Relaxed surfaces of LaRh2 (Fd-3m)

Miller indices refer to the conventional cell with roughly a = 7.7 Å. A slab's termination, or an adsorbate's site, needn't be the most stable one. Unless it was free, the lattice is the bulk crystal's, which may come from another functional.

A (111) slab with C added as an adsorbate (1 C, 8 La and 16 Rh atoms), relaxed in RPBE with the first 15 atoms held:
25
Lattice="5.4866 0 0 0 9.503 0 0 0 24.5995" pbc="T T F"
Rh 4.115 2.102 6.663
La 4.115 9.083 7.108
La 1.372 3.583 7.162
Rh 4.115 3.998 8.744
Rh 0.016 6.37 8.791
Rh 2.728 6.37 8.791
Rh 0.009 1.582 8.949
Rh 2.734 1.582 8.949
Rh 1.372 8.709 8.879
La 1.372 4.001 10.496
La 4.115 8.675 10.513
Rh 4.115 5.559 10.967
Rh 1.372 0.776 11.133
La 4.115 2.334 11.604
La 1.372 7.163 11.586
Rh 0.001 4.745 13.158
Rh 2.742 4.745 13.158
Rh 4.115 7.022 13.34
Rh 1.372 2.37 13.373
Rh 0.051 0.037 13.465
Rh 2.692 0.037 13.465
C 4.115 8.636 14.366
La 4.115 2.769 14.979
La 1.372 6.741 15.085
Rh 1.372 4.248 15.471

A (111) slab with C added as an adsorbate (1 C, 8 La and 16 Rh atoms), relaxed in RPBE with the first 15 atoms held:
25
Lattice="5.4866 0 0 0 9.503 0 0 0 24.5995" pbc="T T F"
Rh 4.115 2.102 6.663
La 4.115 9.083 7.108
La 1.372 3.583 7.162
Rh 4.115 3.998 8.744
Rh 0.016 6.37 8.791
Rh 2.728 6.37 8.791
Rh 0.009 1.582 8.949
Rh 2.734 1.582 8.949
Rh 1.372 8.709 8.879
La 1.372 4.001 10.496
La 4.115 8.675 10.513
Rh 4.115 5.559 10.967
Rh 1.372 0.776 11.133
La 4.115 2.334 11.604
La 1.372 7.163 11.586
Rh 2.746 4.784 13.158
Rh 5.483 4.784 13.158
Rh 4.115 7.114 13.191
Rh 1.372 2.446 13.502
Rh 2.815 9.428 13.465
Rh 5.415 9.428 13.465
C 1.372 0.747 14.367
La 4.115 2.95 15.032
La 1.372 6.877 15.034
Rh 1.372 4.414 15.499

A (111) slab (8 La and 16 Rh atoms), relaxed in RPBE with the first 15 atoms held:
24
Lattice="5.4866 0 0 0 9.503 0 0 0 24.5995" pbc="T T F"
Rh 4.115 2.102 6.663
La 4.115 9.083 7.108
La 1.372 3.583 7.162
Rh 4.115 3.998 8.744
Rh 0.016 6.37 8.791
Rh 2.728 6.37 8.791
Rh 0.009 1.582 8.949
Rh 2.734 1.582 8.949
Rh 1.372 8.709 8.879
La 1.372 4.001 10.496
La 4.115 8.675 10.513
Rh 4.115 5.559 10.967
Rh 1.372 0.776 11.133
La 4.115 2.334 11.604
La 1.372 7.163 11.586
Rh 2.754 4.751 13.15
Rh 5.476 4.751 13.15
Rh 4.115 7.129 13.216
Rh 2.758 9.469 13.312
Rh 5.472 9.469 13.312
Rh 1.372 2.338 13.352
La 4.115 2.731 14.932
La 1.372 6.736 14.997
Rh 1.372 4.227 15.44
